Relaxed surfaces of Y5Si3 (P63/mcm)

Miller indices refer to the conventional cell with roughly a = 8.5 Å, c = 6.4 Å. A slab's termination, or an adsorbate's site, needn't be the most stable one. Unless it was free, the lattice is the bulk crystal's, which may come from another functional.

A (0001) slab with O added as an adsorbate (1 O, 12 Si and 20 Y atoms), relaxed in r2SCAN with the first 17 atoms held:
33
Lattice="8.4546 0 0 -4.2273 7.3219 0 0 0 28.0986" pbc="T T F"
Y 0 4.881 6.56
Si -1.53 2.924 8.021
Si 2.46 4.535 8.021
Si -0.93 7.185 8.021
Y 6.298 0.06 8.223
Y 1.13 1.837 8.223
Y 5.253 5.424 8.223
Y 4.227 2.441 9.46
Y 0 4.881 9.71
Si 5.144 0.027 11.18
Y -1.037 1.814 11.242
Si 1.678 2.853 11.18
Si 5.859 4.442 11.18
Y 3.175 5.516 11.242
Y -2.137 7.313 11.242
Y 4.227 2.441 12.73
Y 0 4.881 12.868
Y 6.393 0.007 14.373
Y 1.037 1.782 14.373
Si -1.644 2.89 14.409
Si 2.546 4.453 14.409
Y 5.252 5.533 14.373
Si -0.902 7.301 14.409
Y 4.227 2.441 15.875
O 0 0 16.063
Y 0 4.881 16.156
Y -0.996 1.798 17.239
Y 3.168 5.561 17.239
Y -2.172 7.285 17.239
Si 5.128 0.121 17.558
Si 1.768 2.82 17.558
Si 5.785 4.381 17.558
Y 4.227 2.441 19.01

A (10-12) slab (18 Si and 30 Y atoms), relaxed in r2SCAN:
48
Lattice="8.4546 0 0 0 15.9809 0 0 0 23.4728" pbc="T T F"
Si 7.04 4.503 7.895
Si 5.642 12.494 7.895
Y 1.18 3.683 8.312
Y 8.313 7.01 8.258
Y 3.048 11.673 8.312
Y 4.368 15 8.258
Si 3.365 1.888 8.914
Si 0.863 9.879 8.914
Y 4.419 4.869 9.035
Y 8.263 12.86 9.035
Y 6.329 2.056 9.075
Y 6.353 10.046 9.075
Y 1.1 0.326 9.731
Y 3.127 8.316 9.731
Si 5.885 7.349 9.995
Si 6.797 15.339 9.995
Si 1.731 5.818 10.366
Si 2.497 13.808 10.366
Y 7.475 4.852 10.959
Y 5.207 12.843 10.959
Y 4.228 0.284 11.319
Y 8.453 8.274 11.319
Y 2.233 3.203 11.736
Si 5.214 3.203 11.736
Y 1.995 11.194 11.736
Si 7.467 11.194 11.736
Y 4.228 6.122 12.154
Y 8.453 14.113 12.154
Y 7.475 1.554 12.514
Y 5.207 9.544 12.514
Si 1.731 0.589 13.107
Si 2.497 8.579 13.107
Si 6.797 7.048 13.478
Si 5.885 15.039 13.478
Y 1.1 6.081 13.742
Y 3.127 14.071 13.742
Y 4.419 1.537 14.438
Y 6.329 4.351 14.398
Y 8.263 9.527 14.438
Y 6.353 12.341 14.398
Si 3.365 4.518 14.559
Si 0.863 12.508 14.559
Y 1.18 2.724 15.161
Y 4.368 7.387 15.215
Y 3.048 10.714 15.161
Y 8.313 15.377 15.215
Si 7.04 1.903 15.578
Si 5.642 9.893 15.578

A (10-12) slab with O added as an adsorbate (1 O, 18 Si and 30 Y atoms), relaxed in r2SCAN with the first 26 atoms held:
49
Lattice="8.4546 0 0 0 15.9809 0 0 0 23.4728" pbc="T T F"
Si 7.04 4.503 6.645
Si 5.642 12.494 6.645
Y 8.313 7.01 7.008
Y 4.368 15 7.008
Y 1.18 3.683 7.062
Y 3.048 11.673 7.062
Si 3.365 1.888 7.664
Si 0.863 9.879 7.664
Y 6.329 2.056 7.825
Y 4.419 4.869 7.785
Y 6.353 10.046 7.825
Y 8.263 12.86 7.785
Y 1.1 0.326 8.481
Y 3.127 8.316 8.481
Si 5.885 7.349 8.745
Si 6.797 15.339 8.745
Si 1.731 5.818 9.116
Si 2.497 13.808 9.116
Y 7.475 4.852 9.709
Y 5.207 12.843 9.709
Y 4.228 0.284 10.069
Y 8.453 8.274 10.069
Y 2.233 3.203 10.486
Si 5.214 3.203 10.486
Y 1.995 11.194 10.486
Si 7.467 11.194 10.486
Y 4.197 6.102 10.943
Y 8.446 14.119 10.902
Y 7.47 1.559 11.26
Y 5.183 9.554 11.251
Si 1.74 0.607 11.885
Si 2.482 8.603 11.887
Si 6.744 7.132 12.159
Si 5.888 15.083 12.259
Y 3.143 14.085 12.464
Y 1.032 6.082 12.8
Y 4.38 1.635 13.132
Y 6.336 12.377 13.124
Y 8.233 9.59 13.163
Y 6.534 4.412 13.283
Si 3.471 4.547 13.348
Si 0.869 12.518 13.298
Y 3.048 10.731 13.913
Y 1.037 2.951 14.028
Y 4.441 7.406 13.985
Y 8.359 15.333 13.979
O 0.024 4.785 14.133
Si 6.958 1.71 14.228
Si 5.644 9.939 14.352

A (10-12) slab with O added as an adsorbate (1 O, 18 Si and 30 Y atoms), relaxed in r2SCAN with the first 26 atoms held:
49
Lattice="8.4546 0 0 0 15.9809 0 0 0 23.4728" pbc="T T F"
Si 7.04 4.503 6.645
Si 5.642 12.494 6.645
Y 8.313 7.01 7.008
Y 4.368 15 7.008
Y 1.18 3.683 7.062
Y 3.048 11.673 7.062
Si 3.365 1.888 7.664
Si 0.863 9.879 7.664
Y 6.329 2.056 7.825
Y 4.419 4.869 7.785
Y 6.353 10.046 7.825
Y 8.263 12.86 7.785
Y 1.1 0.326 8.481
Y 3.127 8.316 8.481
Si 5.885 7.349 8.745
Si 6.797 15.339 8.745
Si 1.731 5.818 9.116
Si 2.497 13.808 9.116
Y 7.475 4.852 9.709
Y 5.207 12.843 9.709
Y 4.228 0.284 10.069
Y 8.453 8.274 10.069
Y 2.233 3.203 10.486
Si 5.214 3.203 10.486
Y 1.995 11.194 10.486
Si 7.467 11.194 10.486
Y 0.009 14.129 10.907
Y 4.328 6.109 10.95
Y 7.478 1.575 11.288
Y 5.272 9.515 11.302
Si 2.545 8.524 11.533
Si 1.733 0.585 11.87
Si 5.91 15.003 12.246
Y 1.043 5.958 12.296
Si 6.834 7.104 12.373
Y 3.163 14.074 12.481
Y 6.493 12.235 13.147
Y 4.422 1.532 13.185
Y 6.274 4.397 13.235
Si 3.306 4.548 13.312
Si 0.944 12.505 13.317
Y 0.218 9.32 13.481
Y 1.172 2.714 13.93
Y 3.178 10.795 14.047
Y 8.311 15.376 13.97
Y 3.755 7.578 14.081
Si 5.762 9.731 14.232
Si 7.03 1.918 14.332
O 2.135 8.977 14.584

A (31-40) slab (36 Si and 60 Y atoms), relaxed in r2SCAN with the first 46 atoms held:
96
Lattice="6.3993 0 0 0 30.4833 0 0 0 29.5672" pbc="T T F"
Si 4.799 4.653 11.89
Y 1.6 16.985 12.206
Y 4.799 1.774 12.311
Si 1.6 14.106 12.626
Y 1.6 3.773 12.805
Y 4.799 26.62 12.753
Y 0 7.035 12.935
Y 3.2 7.035 12.935
Si 1.6 9.629 13.121
Si 1.6 27.853 13.058
Si 4.799 17.337 13.426
Si 4.799 29.597 13.489
Y 0 19.931 13.612
Y 3.2 19.931 13.612
Y 4.799 23.193 13.742
Y 1.6 0.346 13.794
Si 4.799 12.86 13.921
Y 1.6 25.192 14.237
Y 4.799 9.981 14.341
Si 1.6 22.313 14.657
Y 4.799 4.344 14.784
Y 1.6 11.98 14.836
Y 0 15.242 14.966
Y 3.2 15.242 14.966
Si 1.6 5.577 15.089
Si 1.6 17.836 15.152
Si 4.799 7.32 15.52
Si 4.799 25.544 15.457
Y 0 28.138 15.643
Y 3.2 28.138 15.643
Y 4.799 0.917 15.773
Y 1.6 8.553 15.825
Si 4.799 21.067 15.952
Y 1.6 2.916 16.267
Y 4.799 18.188 16.372
Si 1.6 0.037 16.688
Y 4.799 12.551 16.814
Y 1.6 20.187 16.867
Y 0 23.449 16.997
Y 3.2 23.449 16.997
Si 1.6 13.784 17.119
Si 1.6 26.043 17.183
Si 4.799 3.268 17.488
Si 4.799 15.527 17.551
Y 0 5.862 17.674
Y 3.2 5.862 17.674
Y 4.799 28.747 7.951
Y 1.6 0.686 8.279
Si 1.6 28.464 8.553
Si 4.799 0.911 9.183
Y 3.203 3.515 9.607
Y 6.396 3.515 9.607
Y 4.799 6.673 9.802
Si 4.799 26.926 10.004
Y 1.6 8.834 10.334
Y 4.799 24.064 10.293
Si 1.6 6.001 10.449
Y 1.6 26.188 10.519
Y 4.799 18.777 10.759
Y 0.017 29.378 10.931
Y 3.183 29.378 10.931
Si 1.6 1.463 11.126
Si 4.799 9.125 11.22
Si 1.6 19.528 11.17
Y 0.006 11.727 11.644
Y 3.194 11.727 11.644
Si 4.799 21.471 11.555
Y 1.6 22.46 11.629
Y 4.799 14.915 11.766
Y 4.799 9.096 17.772
Y 1.6 16.677 17.898
Si 4.799 29.238 18.108
Y 1.6 11.112 18.192
Y 4.799 26.383 18.348
Si 1.6 8.255 18.685
Y 1.6 28.415 18.833
Y 4.799 21.049 18.948
Y 0.005 1.216 18.993
Y 3.195 1.216 18.993
Si 1.6 21.939 18.971
Si 1.6 3.852 19.435
Si 4.799 11.465 19.449
Si 4.799 23.855 19.444
Y 0.026 13.887 19.624
Y 3.173 13.887 19.624
Y 1.6 24.593 19.847
Si 4.799 7.046 20.132
Y 4.799 4.187 20.365
Y 1.6 6.329 20.882
Y 0.03 9.554 20.892
Y 3.17 9.554 20.892
Si 1.6 11.948 21.032
Si 1.6 30.116 20.985
Y 4.799 29.402 21.056
Si 4.799 1.684 21.519
Y 1.6 2.233 21.909
